Cd2SnGeP2As2 (C2)

This crystal was modelled from CdSnPAs (I212121; itself a constructed crystal) by replacing 50% of the Sn by Ge in an ordered pattern.

r2SCAN: meta-GGA DFT (our DFT code), gave the structure
HSE06: hybrid DFT (our DFT code), relaxed for itself
PBEsol: plane-wave DFT (our DFT code), relaxed for itself

Computing times, on virtual CPUs of a shared AMD EPYC server
Method | k-points | One run
r2SCAN (our DFT code) | 6×6×6 | 2.6 min on 1 CPU
r2SCAN (GPAW) | 6×6×6 | not given
PBEsol (our DFT code) | 6×6×6 | 96 s on 1 CPU
SCAN (VASP) | 6×6×6 | not given
TASK (GPAW) | 6×6×6 | not given
revPBE0 (VASP) | 3×3×3 | not given
HSE06 (our DFT code) | 3×3×3 | 1.7 min on 1 CPU
One run is the wall time to compute the 8-atom cell from scratch, at fixed geometry with those k-points, plus any analysis of its bands, orbitals and charges, which differs between methods. Semilocal runs correct the energies, forces and stresses of HSE06 (our DFT code) for a coarse k-mesh, and a single run's time leaves them out.

The formation energy's elemental references include orthorhombic P. The HSE06 k-mesh is coarse, which can put its gap about 0.05 eV off.

The crystal is monoclinic, C2 (No. 5), with a = 8.391 Å, b = 11.467 Å, c = 5.911 Å, β = 134.6°. Its sites are P 4c (0.225, 0.2446, 0.489); As 4c (0.265, 0.5059, 0.027); Cd 2b (0, 0.6324, 1/2), 2a (0, 0.8651, 0); Ge 2b (0, 0.1281, 1/2); Sn 2a (0, 0.3735, 0).

Property | Method and value
Band gap (eV) | r2SCAN gives 0.52, HSE06 gives 0.88, PBEsol gives 0.11
Formation energy (eV/atom) | r2SCAN gives −0.169, HSE06 gives −0.167, PBEsol gives −0.077
Volume per atom (Å³) | r2SCAN gives 25.33, HSE06 gives 25.36, PBEsol gives 24.93
Bulk modulus (GPa) | r2SCAN gives 63, PBEsol gives 63
Harmonic-mean electron mass (m_e) | r2SCAN gives 0.045, HSE06 gives 0.060
Harmonic-mean hole mass (m_e) | r2SCAN gives 0.11, HSE06 gives 0.14

In r2SCAN the gap is direct; the valence edge is mainly P p and As p. revPBE0 typically makes a semiconductor's gap 0.6 eV too wide. The hybrid revPBE0 in the program VASP disagrees on the band gap, giving 1.55 eV.

At 0 K, PBEsol finds no imaginary vibration at the zone centre. Its r2SCAN energy of mixing from CdSnPAs and CdGePAs in the I212121 structure is +4 meV/atom.